Relaxed point defects in ScWN3 (R3c)

Each is one defect in a periodic cell, named by the atoms that it adds and removes. Nearby atoms may have rearranged, and its site needn't be the most stable one. Unless it was free, the lattice is the bulk crystal's, which may come from another functional.

One interstitial Li atom (LiN48Sc16W16), relaxed in r2SCAN with the lattice free:
81
Lattice="5.3607 9.1241 -0.2283 5.3673 -9.1273 0.2316 5.3616 -2.8052 -9.4695" pbc="T T T"
Sc 8.138 -7.387 -9.336
Li 13.485 -4.194 -8.997
W 10.742 3.192 -8.866
W 8.044 -1.375 -8.76
W 13.385 -1.42 -8.764
W 10.766 -5.936 -8.634
N 9.018 3.169 -8.135
N 8.671 0.33 -7.984
N 5.986 -4.243 -7.873
N 11.479 -4.246 -7.892
N 14.404 -2.685 -7.871
N 9.099 -2.587 -7.854
N 6.396 -1.522 -7.941
N 11.75 -1.517 -7.933
N 11.755 1.982 -7.934
N 9.115 -6.065 -7.836
N 8.66 -8.814 -7.741
N 11.794 -7.152 -7.714
Sc 10.672 0.161 -7.158
Sc 8.001 -4.408 -7.069
Sc 8.013 4.671 -6.95
Sc 10.676 -8.969 -6.939
W 8.043 1.577 -6.449
W 5.375 -2.961 -6.326
W 10.757 -2.969 -6.343
W 8.066 -7.562 -6.218
N 4.738 -1.282 -5.578
N 10.146 -1.277 -5.569
N 6.998 0.366 -5.555
N 9.704 1.467 -5.65
N 7.44 3.236 -5.556
N 9.709 4.953 -5.588
N 7.434 -5.835 -5.45
N 9.703 -4.195 -5.475
N 7.022 -3.109 -5.535
N 12.377 0.384 -5.514
N 9.714 -7.668 -5.395
N 12.355 -3.101 -5.427
Sc 8.128 -1.416 -4.855
Sc 5.414 3.138 -4.825
Sc 2.749 -1.418 -4.705
Sc 5.417 -5.994 -4.607
W 8.034 -4.601 -3.955
W 5.37 0.035 -4.033
W 10.735 0.023 -4.02
W 8.038 4.575 -4.034
N 9.046 -0.117 -3.269
N 6.375 4.423 -3.262
N 8.715 -2.865 -3.223
N 6.424 -1.21 -3.156
N 3.721 -0.121 -3.213
N 5.983 1.688 -3.229
N 9.098 3.365 -3.16
N 6.414 -4.682 -3.097
N 3.29 -2.851 -3.087
N 11.765 -1.178 -3.091
N 5.984 -7.416 -3.007
N 9.093 -5.764 -3.011
Sc 8.001 1.533 -2.387
Sc 5.311 -3.016 -2.297
Sc 10.698 -2.988 -2.285
Sc 8.012 -7.568 -2.185
W 8.059 -1.631 -1.849
W 5.391 3.021 -1.695
W 2.702 -1.553 -1.57
W 5.389 -6.132 -1.459
N 9.664 -1.635 -0.871
N 7.024 2.868 -0.872
N 4.758 4.71 -0.926
N 6.996 6.376 -0.878
N 7.034 -2.755 -0.769
N 4.35 -1.69 -0.768
N 2.088 0.141 -0.815
N 7.447 0.127 -0.803
N 4.328 1.805 -0.804
N 9.709 1.788 -0.773
N 7.04 -6.263 -0.653
N 4.787 -4.428 -0.688
Sc 2.756 4.556 -0.121
Sc 0.078 -0.022 -0.013
Sc 5.425 0.002 -0.016
